Relaxed structures from a DFT study of Sb on Ge's site at the 30° Shockley partial in Ge (Fd-3m)

They can include metastable forms and reference structures, such as a clean host or a free molecule. Learned potentials proposed many of the starting structures, and made any amorphous part.

The defect in the dipole's cell (Ge575Sb, net moment 0.7 μB), relaxed in r2SCAN:
576
Lattice="21.4749 -19.7064 0.976 20.3655 19.7064 -0.8394 0 0 16.0607" pbc="T T T"
Ge 12.517 9.415 -0.33
Ge 28.771 10.256 -0.283
Ge 17.224 6.143 -0.159
Ge 26.489 6.969 -0.193
Ge 26.471 9.418 -0.2
Ge 14.855 10.231 -0.208
Ge 14.886 12.701 -0.183
Ge 21.937 2.861 -0.054
Ge 17.278 3.685 -0.09
Ge 24.237 3.691 -0.081
Ge 24.185 6.144 -0.137
Ge 19.545 6.959 -0.132
Ge 19.526 9.417 -0.145
Ge 21.845 10.235 -0.143
Ge 21.854 12.693 -0.112
Ge 17.224 13.516 -0.118
Ge 24.169 13.515 -0.142
Ge 24.207 15.971 -0.073
Ge 17.288 15.977 -0.036
Ge 19.626 16.808 -0.016
Ge 19.742 -0.418 0.086
Ge 15.199 0.404 0.076
Ge 22.039 0.405 0.062
Ge 12.934 -0.431 0.158
Ge 12.97 -2.9 0.289
Ge 26.88 -2.878 0.275
Ge 29.327 -6.962 0.431
Ge 10.748 -6.3 0.459
Ge 31.67 -6.127 0.548
Ge 10.741 -3.895 0.46
Ge 31.701 -3.638 0.519
Ge 8.411 -7.02 0.583
Ge 6.143 -2.895 0.703
Ge 34.061 -2.842 0.897
Ge 6.203 -0.411 0.878
Ge 3.947 0.427 0.976
Ge 41.298 -0.426 1.11
Ge 39.014 0.417 1.172
Ge 4.231 2.884 1.198
Ge 34.269 -0.389 1.348
Ge 6.599 3.684 1.278
Ge 6.647 6.15 1.367
Ge 34.565 3.772 1.492
Ge 34.585 6.211 1.536
Ge 8.996 6.934 1.583
Ge 32.261 2.999 1.716
Ge 29.957 7.014 1.666
Ge 29.944 9.454 1.691
Ge 11.35 10.254 1.652
Ge 9.6 -0.653 1.795
Ge 11.435 2.807 1.756
Ge 13.754 3.667 1.838
Ge 13.712 6.132 1.752
Ge 27.662 6.171 1.804
Ge 16.04 6.956 1.833
Ge 16.032 9.42 1.813
Ge 25.312 10.231 1.818
Ge 25.314 12.68 1.845
Ge 18.456 2.861 1.941
Ge 25.409 2.87 1.925
Ge 20.767 3.682 1.944
Ge 27.697 3.72 1.87
Ge 20.711 6.138 1.885
Ge 23.023 6.958 1.872
Ge 23.002 9.412 1.86
Ge 18.359 10.236 1.86
Ge 18.378 12.698 1.892
Ge 20.703 13.518 1.907
Ge 25.527 0.413 2.033
Ge 20.757 15.976 1.983
Ge 23.078 16.808 1.96
Ge 16.285 -0.421 2.136
Ge 23.234 -0.421 2.064
Ge 30.103 -0.407 2.057
Ge 11.749 0.382 2.139
Ge 18.584 0.408 2.092
Ge 18.766 -16.816 2.189
Ge 21.088 -15.987 2.168
Ge 21.138 -13.528 2.244
Ge 21.063 -3.693 2.207
Ge 16.42 -2.876 2.225
Ge 23.374 -2.875 2.213
Ge 16.527 -12.685 2.303
Ge 23.464 -12.711 2.261
Ge 23.479 -10.25 2.292
Ge 16.525 -10.236 2.33
Ge 18.836 -9.42 2.29
Ge 25.808 -9.439 2.342
Ge 18.811 -6.966 2.278
Ge 25.795 -6.975 2.322
Ge 14.173 -6.164 2.347
Ge 21.124 -6.149 2.266
Ge 14.128 -3.711 2.293
Ge 28.079 -3.691 2.324
Ge 28.124 -6.157 2.408
Ge 9.582 -3.009 2.434
Ge 30.399 -2.838 2.418
Ge 32.25 0.644 2.358
Ge 30.494 -10.287 2.514
Ge 11.896 -9.457 2.454
Ge 11.882 -7.019 2.479
Ge 32.852 -6.97 2.59
Ge 7.255 -6.215 2.611
Ge 7.278 -3.777 2.656
Ge 35.198 -6.171 2.791
Ge 7.577 0.374 2.801
Ge 35.253 -3.704 2.886
Ge 37.618 -2.897 2.958
Ge 2.833 -0.427 2.977
Ge 0.55 0.416 3.038
Ge 37.9 -0.438 3.172
Ge 35.644 0.402 3.269
Ge 7.8 2.823 3.266
Ge 35.701 2.887 3.443
Ge 10.176 6.075 3.626
Ge 33.429 7.016 3.563
Ge 10.171 3.58 3.69
Ge 31.097 3.89 3.685
Ge 31.092 6.296 3.686
Ge 12.511 6.931 3.734
Ge 12.519 9.414 3.688
Ge 28.787 10.241 3.73
Ge 26.499 6.978 3.821
Ge 26.476 9.427 3.815
Ge 14.854 10.236 3.81
Ge 14.879 12.708 3.838
Ge 14.949 2.851 3.889
Ge 28.868 2.896 3.862
Ge 17.27 3.678 3.928
Ge 24.246 3.688 3.932
Ge 17.217 6.138 3.858
Ge 24.196 6.143 3.876
Ge 19.539 6.956 3.884
Ge 19.526 9.415 3.869
Ge 21.845 10.236 3.871
Ge 21.861 12.695 3.901
Ge 17.218 13.517 3.905
Ge 24.179 13.517 3.87
Ge 24.228 15.975 3.937
Ge 28.897 0.426 4.012
Ge 21.945 2.863 3.961
Ge 17.276 15.978 3.99
Ge 19.612 16.808 4.007
Ge 19.787 -0.416 4.09
Ge 26.635 -0.418 4.08
Ge 15.073 0.4 4.125
Ge 22.082 0.408 4.069
Ge 22.22 -16.819 4.167
Ge 17.637 -15.979 4.221
Ge 24.559 -15.99 4.19
Ge 17.592 -3.697 4.232
Ge 24.554 -3.7 4.243
Ge 19.893 -2.871 4.204
Ge 12.766 -0.457 4.237
Ge 17.672 -13.522 4.29
Ge 24.618 -13.529 4.272
Ge 19.987 -12.702 4.262
Ge 26.958 -12.719 4.34
Ge 19.992 -10.244 4.293
Ge 15.367 -9.42 4.348
Ge 22.312 -9.429 4.297
Ge 15.345 -6.971 4.341
Ge 22.29 -6.971 4.283
Ge 24.612 -6.158 4.313
Ge 17.65 -6.15 4.287
Ge 12.971 -2.903 4.311
Ge 26.868 -2.867 4.287
Ge 13.068 -10.26 4.429
Ge 26.985 -10.25 4.364
Ge 29.336 -6.956 4.442
Ge 29.324 -9.439 4.491
Ge 10.7 -6.171 4.484
Ge 31.674 -6.103 4.548
Ge 10.683 -3.709 4.492
Ge 31.695 -3.609 4.486
Ge 8.407 -7.019 4.599
Ge 6.186 -2.924 4.709
Ge 6.401 -0.459 4.823
Ge 34.083 -2.859 4.888
Ge 4.1 0.407 4.94
Ge 32.317 0.638 4.925
Ge 34.457 -0.424 5.25
Ge 41.233 -0.427 5.17
Ge 38.949 0.415 5.242
Ge 4.254 2.876 5.201
Ge 6.614 3.676 5.273
Ge 6.657 6.146 5.371
Ge 34.588 3.781 5.47
Ge 34.593 6.218 5.544
Ge 32.294 2.993 5.588
Ge 9.002 6.934 5.592
Ge 29.95 7.026 5.73
Ge 29.942 9.461 5.734
Ge 11.347 10.265 5.664
Ge 11.404 2.79 5.786
Ge 13.702 6.118 5.773
Ge 27.658 6.167 5.822
Ge 16.033 6.948 5.85
Ge 16.03 9.414 5.827
Ge 25.309 10.231 5.833
Ge 30.27 -0.37 5.92
Ge 25.408 2.87 5.946
Ge 13.736 3.648 5.859
Ge 27.697 3.714 5.861
Ge 20.713 6.139 5.897
Ge 23.024 6.958 5.882
Ge 23.001 9.411 5.874
Ge 18.36 10.231 5.875
Ge 18.384 12.692 5.904
Ge 25.308 12.679 5.866
Ge 20.709 13.516 5.918
Ge 18.461 2.862 5.953
Ge 20.77 3.683 5.956
Ge 20.766 15.975 5.991
Ge 23.09 16.809 5.966
Ge 16.321 -0.423 6.102
Ge 23.218 -0.42 6.107
Ge 18.609 0.409 6.075
Ge 25.507 0.414 6.08
Ge 18.756 -16.817 6.212
Ge 21.08 -15.985 6.19
Ge 21.061 -3.693 6.224
Ge 16.425 -2.878 6.232
Ge 23.37 -2.874 6.229
Ge 21.133 -13.526 6.263
Ge 16.533 -12.681 6.312
Ge 23.46 -12.704 6.279
Ge 16.527 -10.232 6.344
Ge 23.48 -10.243 6.308
Ge 18.838 -9.418 6.306
Ge 18.81 -6.965 6.297
Ge 25.805 -6.964 6.335
Ge 21.122 -6.148 6.284
Ge 14.134 -3.714 6.314
Ge 28.103 -3.666 6.325
Ge 11.575 0.357 6.263
Ge 11.897 -9.46 6.44
Ge 25.811 -9.43 6.359
Ge 11.886 -7.024 6.442
Ge 14.178 -6.167 6.354
Ge 28.138 -6.138 6.415
Ge 30.435 -2.804 6.406
Ge 30.495 -10.286 6.527
Ge 32.841 -6.954 6.599
Ge 7.248 -6.221 6.632
Ge 9.549 -2.998 6.584
Ge 7.255 -3.785 6.704
Ge 35.186 -6.163 6.815
Ge 35.234 -3.692 6.912
Ge 2.903 -0.424 6.933
Ge 7.39 0.412 6.926
Ge 37.593 -2.888 6.982
Ge 0.618 0.417 7.006
Ge 37.756 -0.419 7.234
Ge 9.528 -0.647 7.259
Ge 35.458 0.452 7.343
Ge 7.763 2.845 7.3
Ge 35.661 2.918 7.463
Ge 10.167 6.08 7.645
Ge 33.434 7.019 7.574
Ge 10.152 3.587 7.712
Ge 31.151 3.717 7.668
Ge 31.139 6.177 7.686
Ge 12.505 6.933 7.748
Ge 12.518 9.415 7.697
Ge 28.77 10.259 7.746
Ge 26.487 6.974 7.831
Ge 26.47 9.421 7.828
Ge 14.855 10.232 7.822
Ge 14.885 12.702 7.845
Ge 29.065 0.456 7.927
Ge 14.964 2.851 7.901
Ge 28.866 2.904 7.86
Ge 17.278 3.686 7.94
Ge 24.238 3.69 7.944
Ge 17.224 6.143 7.872
Ge 24.185 6.144 7.892
Ge 19.545 6.959 7.899
Ge 19.527 9.417 7.886
Ge 21.845 10.236 7.888
Ge 21.855 12.694 7.919
Ge 17.224 13.515 7.912
Ge 24.169 13.516 7.889
Ge 21.938 2.861 7.976
Ge 17.287 15.976 7.993
Ge 24.207 15.972 7.958
Ge 19.626 16.808 8.014
Ge 19.741 -0.418 8.116
Ge 26.761 -0.412 8.053
Ge 15.198 0.403 8.107
Ge 22.037 0.406 8.09
Ge 22.236 -16.818 8.174
Ge 17.619 -15.98 8.24
Ge 24.573 -15.991 8.194
Ge 17.584 -3.694 8.25
Ge 19.886 -2.872 8.22
Ge 12.934 -0.431 8.189
Ge 17.663 -13.522 8.307
Ge 24.626 -13.53 8.279
Ge 19.981 -12.703 8.279
Ge 26.966 -12.726 8.349
Ge 19.994 -10.244 8.308
Ge 22.314 -9.426 8.313
Ge 22.297 -6.967 8.297
Ge 24.62 -6.151 8.325
Ge 17.639 -6.149 8.304
Ge 24.563 -3.691 8.253
Ge 12.97 -2.9 8.319
Ge 26.884 -2.865 8.29
Ge 26.987 -10.254 8.376
Ge 13.052 -10.241 8.444
Ge 15.362 -9.426 8.363
Ge 15.334 -6.976 8.359
Ge 29.324 -9.438 8.504
Ge 29.331 -6.953 8.455
Ge 10.748 -6.3 8.489
Ge 10.741 -3.894 8.49
Ge 31.675 -3.598 8.499
Ge 8.41 -7.018 8.613
Ge 31.666 -6.096 8.565
Ge 6.143 -2.895 8.734
Ge 34.046 -2.841 8.918
Ge 6.203 -0.41 8.908
Ge 3.947 0.427 9.007
Ge 41.303 -0.426 9.139
Ge 39.021 0.419 9.196
Ge 4.231 2.885 9.228
Ge 6.6 3.684 9.308
Ge 34.291 -0.391 9.36
Ge 6.647 6.151 9.397
Ge 34.572 3.778 9.514
Ge 34.588 6.216 9.563
Ge 8.996 6.935 9.612
Ge 32.262 3.025 9.718
Ge 29.955 7.022 9.691
Ge 29.943 9.459 9.721
Ge 11.349 10.259 9.676
Ge 9.599 -0.653 9.826
Ge 11.435 2.808 9.786
Ge 13.712 6.132 9.782
Ge 27.662 6.175 9.825
Ge 16.031 9.421 9.843
Ge 25.313 10.231 9.849
Ge 13.754 3.667 9.868
Ge 27.696 3.724 9.865
Ge 20.711 6.138 9.915
Ge 16.04 6.957 9.864
Ge 23.023 6.958 9.901
Ge 23.002 9.412 9.891
Ge 18.359 10.237 9.891
Ge 18.378 12.698 9.922
Ge 25.314 12.68 9.876
Ge 20.703 13.518 9.937
Ge 30.109 -0.4 10.003
Ge 25.538 0.414 10.033
Ge 18.456 2.862 9.971
Ge 25.41 2.872 9.951
Ge 20.767 3.682 9.973
Ge 20.757 15.977 10.014
Ge 23.078 16.808 9.991
Ge 23.241 -0.419 10.085
Ge 18.583 0.408 10.123
Ge 18.768 -16.816 10.217
Ge 21.089 -15.986 10.197
Ge 21.065 -3.692 10.236
Ge 23.376 -2.873 10.238
Ge 16.285 -0.421 10.167
Ge 11.748 0.382 10.17
Ge 21.139 -13.527 10.274
Ge 16.53 -12.682 10.332
Ge 23.465 -12.71 10.291
Ge 23.48 -10.248 10.322
Ge 18.838 -9.418 10.319
Ge 18.813 -6.964 10.308
Ge 25.798 -6.972 10.35
Ge 21.126 -6.147 10.295
Ge 14.128 -3.71 10.324
Ge 28.082 -3.685 10.338
Ge 16.42 -2.876 10.256
Ge 32.257 0.659 10.303
Ge 16.527 -10.233 10.359
Ge 25.809 -9.436 10.372
Ge 14.173 -6.163 10.377
Ge 28.128 -6.152 10.433
Ge 30.399 -2.825 10.431
Ge 30.494 -10.285 10.541
Ge 11.897 -9.455 10.483
Ge 11.882 -7.017 10.509
Ge 9.582 -3.009 10.465
Ge 32.85 -6.963 10.603
Ge 7.256 -6.216 10.642
Ge 7.278 -3.777 10.687
Ge 35.196 -6.169 10.819
Ge 7.576 0.374 10.832
Ge 35.248 -3.702 10.906
Ge 37.615 -2.897 10.986
Ge 2.832 -0.427 11.008
Ge 0.549 0.416 11.069
Ge 37.913 -0.44 11.197
Ge 35.66 0.404 11.286
Ge 7.8 2.823 11.297
Ge 35.704 2.891 11.468
Ge 33.434 7.021 11.591
Ge 10.17 3.58 11.72
Ge 31.105 3.905 11.698
Ge 10.175 6.076 11.656
Ge 31.094 6.31 11.71
Ge 12.518 9.416 11.715
Ge 12.511 6.933 11.762
Ge 26.501 6.975 11.847
Ge 26.477 9.425 11.845
Ge 14.853 10.237 11.839
Ge 28.788 10.24 11.762
Ge 28.844 0.486 11.895
Ge 14.949 2.852 11.92
Ge 28.863 2.947 11.875
Ge 17.217 6.138 11.889
Ge 24.196 6.144 11.905
Ge 19.539 6.956 11.915
Ge 19.525 9.416 11.9
Ge 21.845 10.236 11.902
Ge 14.878 12.709 11.867
Ge 21.861 12.695 11.931
Ge 17.217 13.517 11.935
Ge 24.179 13.516 11.901
Ge 21.945 2.863 11.989
Ge 17.27 3.678 11.958
Ge 24.246 3.689 11.957
Ge 17.274 15.979 12.02
Ge 24.228 15.975 11.967
Ge 19.61 16.808 12.037
Ge 19.79 -0.415 12.118
Ge 26.614 -0.421 12.098
Ge 22.087 0.409 12.092
Ge 22.219 -16.819 12.197
Ge 17.641 -15.977 12.25
Ge 24.558 -15.99 12.221
Ge 19.894 -2.87 12.233
Ge 15.072 0.4 12.156
Ge 17.673 -13.52 12.319
Ge 24.618 -13.53 12.302
Ge 19.988 -12.701 12.292
Ge 19.993 -10.243 12.323
Ge 22.313 -9.428 12.326
Ge 22.291 -6.97 12.313
Ge 24.614 -6.158 12.341
Ge 17.651 -6.148 12.317
Ge 17.593 -3.696 12.262
Ge 24.553 -3.699 12.271
Ge 12.971 -2.903 12.342
Ge 26.872 -2.87 12.304
Ge 12.765 -0.457 12.267
Ge 26.958 -12.72 12.37
Ge 26.984 -10.251 12.393
Ge 15.369 -9.418 12.377
Ge 15.346 -6.969 12.371
Ge 13.07 -10.256 12.458
Ge 29.324 -9.441 12.52
Ge 29.334 -6.958 12.467
Ge 10.7 -6.171 12.514
Ge 10.683 -3.709 12.523
Ge 31.707 -3.627 12.487
Ge 8.407 -7.019 12.631
Ge 31.679 -6.119 12.572
Ge 6.186 -2.925 12.739
Ge 32.439 0.716 12.839
Ge 34.087 -2.867 12.919
Ge 6.4 -0.459 12.854
Ge 4.099 0.407 12.971
Ge 41.231 -0.427 13.202
Ge 4.253 2.875 13.232
Ge 34.501 -0.438 13.278
Ge 38.945 0.416 13.275
Ge 6.614 3.676 13.303
Ge 6.656 6.145 13.401
Ge 34.603 3.793 13.5
Ge 32.301 3.032 13.613
Ge 34.598 6.228 13.573
Ge 9.002 6.933 13.623
Ge 11.347 10.26 13.694
Ge 11.403 2.79 13.817
Ge 13.701 6.12 13.803
Ge 29.953 7.021 13.763
Ge 29.943 9.458 13.766
Ge 13.736 3.649 13.889
Ge 27.69 3.716 13.893
Ge 20.713 6.139 13.927
Ge 27.658 6.17 13.853
Ge 16.032 6.949 13.88
Ge 23.025 6.957 13.912
Ge 16.029 9.414 13.856
Ge 23.001 9.411 13.904
Ge 18.359 10.231 13.905
Ge 25.311 10.228 13.864
Ge 18.383 12.692 13.934
Ge 25.308 12.676 13.897
Ge 20.708 13.516 13.948
Sb 30.283 -0.369 13.965
Ge 18.461 2.862 13.983
Ge 25.401 2.875 13.977
Ge 20.77 3.683 13.986
Ge 20.765 15.975 14.021
Ge 23.089 16.809 13.996
Ge 16.323 -0.422 14.132
Ge 23.216 -0.421 14.135
Ge 18.612 0.409 14.104
Ge 25.503 0.42 14.106
Ge 18.754 -16.817 14.243
Ge 21.079 -15.986 14.221
Ge 21.132 -13.527 14.293
Ge 16.538 -12.676 14.342
Ge 23.458 -12.707 14.31
Ge 23.477 -10.247 14.338
Ge 18.84 -9.416 14.337
Ge 18.811 -6.963 14.328
Ge 21.123 -6.148 14.314
Ge 14.134 -3.714 14.345
Ge 21.061 -3.693 14.254
Ge 16.425 -2.877 14.262
Ge 23.371 -2.874 14.259
Ge 11.575 0.357 14.293
Ge 16.529 -10.229 14.374
Ge 25.808 -9.438 14.389
Ge 25.796 -6.974 14.365
Ge 14.179 -6.167 14.385
Ge 28.131 -6.161 14.447
Ge 28.07 -3.691 14.358
Ge 11.897 -9.461 14.471
Ge 11.886 -7.024 14.472
Ge 30.448 -2.98 14.471
Ge 30.494 -10.287 14.556
Ge 32.844 -6.961 14.63
Ge 9.549 -2.998 14.614
Ge 7.248 -6.222 14.663
Ge 7.255 -3.786 14.735
Ge 35.187 -6.166 14.847
Ge 35.237 -3.696 14.946
Ge 37.594 -2.887 15.014
Ge 2.901 -0.424 14.964
Ge 0.615 0.416 15.038
Ge 7.39 0.412 14.957
Ge 9.528 -0.647 15.29
Ge 37.749 -0.418 15.27
Ge 7.763 2.845 15.331
Ge 35.449 0.454 15.392
Ge 35.658 2.92 15.5
Ge 33.435 7.016 15.608
Ge 10.152 3.587 15.743
Ge 31.161 3.701 15.721
Ge 10.166 6.08 15.676
Ge 31.141 6.168 15.72
Ge 12.505 6.933 15.779
Ge 14.964 2.851 15.931
Ge 28.858 2.937 15.906
Ge 26.707 -0.429 16.1
Ge 28.976 0.497 16.121
Ge 22.234 -16.819 16.205
Ge 24.571 -15.992 16.225
Ge 17.617 -15.981 16.272
Ge 17.662 -13.522 16.339
Ge 24.624 -13.532 16.31
Ge 19.98 -12.704 16.31
Ge 19.993 -10.246 16.339
Ge 22.313 -9.429 16.344
Ge 22.294 -6.97 16.328
Ge 17.639 -6.149 16.334
Ge 17.584 -3.694 16.28
Ge 24.556 -3.697 16.285
Ge 19.886 -2.872 16.251
Ge 26.965 -12.729 16.38
Ge 26.985 -10.258 16.408
Ge 15.362 -9.427 16.394
Ge 15.334 -6.977 16.39
Ge 24.617 -6.157 16.357
Ge 13.051 -10.243 16.475
Ge 29.323 -9.445 16.536
